Relaxed structures: P63/mmc Zr(0001) on Fm-3m Au(111)

7 cells of Zr(0001) on 9 of Au(111), with [1-540] along [10-1]; the film is strained by +1.9% and +1.9% in the plane and −1.1% along its normal. The learned potential PET-MAD placed the film on the substrate, for up to three pairs of terminations. DFT then relaxed up to 6 Å on each side of the interface, with the rest of the substrate held and the rest of the film rigid, and the same atoms of each slab alone.

The interface (Au45Zr35), relaxed in r2SCAN+rVV10:
80
Lattice="8.722 0 0 -4.361 7.5535 0 0 0 35.84" pbc="T T F"
Au 0.001 1.676 6.89
Au 2.909 1.676 6.89
Au 5.816 1.676 6.89
Au -1.452 4.194 6.89
Au 1.455 4.194 6.89
Au 4.362 4.194 6.89
Au -2.906 6.712 6.89
Au 0.001 6.712 6.89
Au 2.909 6.712 6.89
Au 1.454 2.514 9.318
Au 4.361 2.514 9.318
Au 7.269 2.514 9.318
Au 0 5.032 9.318
Au 2.907 5.032 9.318
Au 5.815 5.032 9.318
Au -1.454 7.55 9.318
Au 1.454 7.55 9.318
Au 4.361 7.55 9.318
Au 1.454 0.839 11.689
Au 4.361 0.839 11.689
Au 7.268 0.839 11.689
Au 0 3.357 11.689
Au 2.907 3.357 11.689
Au 5.815 3.357 11.689
Au -1.454 5.875 11.689
Au 1.454 5.875 11.689
Au 4.361 5.875 11.689
Au 5.885 1.602 13.963
Au 2.84 1.652 13.958
Au 4.412 4.227 13.964
Au 0.022 1.638 14.134
Au -1.388 4.152 14.066
Au 1.469 4.229 14.054
Au -0.03 6.685 14.077
Au 2.93 6.693 14.143
Au -2.901 6.683 14.161
Au 4.393 2.446 16.099
Au 2.776 0.196 16.535
Au 7.239 2.301 16.533
Au 1.47 2.759 16.515
Au -2.668 4.864 16.535
Au 3.254 4.996 16.517
Au 1.336 7.465 16.537
Au 0.044 5.094 16.6
Au -4.338 7.525 16.686
Zr 4.469 2.592 18.803
Zr 6.975 0.477 18.937
Zr 1.361 1.405 18.91
Zr -1.107 3.687 18.909
Zr 1.893 4.733 18.904
Zr 5.004 5.802 18.928
Zr -0.506 6.851 18.924
Zr 2.645 2.927 21.343
Zr 5.053 0.823 21.366
Zr -0.477 1.872 21.393
Zr 5.696 3.958 21.358
Zr 0.092 5.087 21.415
Zr 3.179 6.183 21.392
Zr -2.403 7.21 21.394
Zr 6.957 0.421 23.927
Zr 1.35 1.5 23.927
Zr 4.465 2.579 23.927
Zr -1.142 3.658 23.927
Zr 1.973 4.737 23.927
Zr 5.088 5.816 23.927
Zr -0.519 6.896 23.927
Zr 5.088 0.782 26.516
Zr -0.519 1.861 26.516
Zr 2.596 2.94 26.516
Zr 5.711 4.02 26.516
Zr 0.104 5.099 26.516
Zr 3.219 6.178 26.516
Zr -2.388 7.257 26.516
Zr 6.951 0.419 28.919
Zr 1.344 1.498 28.919
Zr 4.459 2.578 28.919
Zr -1.148 3.657 28.919
Zr 1.967 4.736 28.919
Zr 5.082 5.815 28.919
Zr -0.525 6.894 28.919

The strained slab of P63/mmc Zr(0001) alone (Zr35), relaxed in r2SCAN+rVV10:
35
Lattice="8.722 0 0 -4.361 7.5535 0 0 0 23.04" pbc="T T F"
Zr 6.895 0.398 6.539
Zr 1.288 1.477 6.539
Zr 4.403 2.556 6.539
Zr -1.204 3.635 6.539
Zr 1.911 4.714 6.539
Zr 5.026 5.793 6.539
Zr -0.581 6.872 6.539
Zr 5.072 0.774 8.924
Zr -0.535 1.853 8.924
Zr 2.58 2.932 8.924
Zr 5.695 4.011 8.924
Zr 0.088 5.09 8.924
Zr 3.203 6.169 8.924
Zr -2.404 7.248 8.924
Zr 6.936 0.401 11.515
Zr 1.329 1.48 11.515
Zr 4.444 2.559 11.515
Zr -1.163 3.638 11.515
Zr 1.952 4.717 11.515
Zr 5.067 5.796 11.515
Zr -0.54 6.875 11.515
Zr 5.067 0.762 14.105
Zr -0.54 1.841 14.105
Zr 2.575 2.92 14.105
Zr 5.69 3.999 14.105
Zr 0.083 5.079 14.105
Zr 3.198 6.158 14.105
Zr -2.409 7.237 14.105
Zr 6.93 0.399 16.508
Zr 1.323 1.478 16.508
Zr 4.439 2.557 16.508
Zr -1.169 3.636 16.508
Zr 1.946 4.716 16.508
Zr 5.061 5.795 16.508
Zr -0.546 6.874 16.508
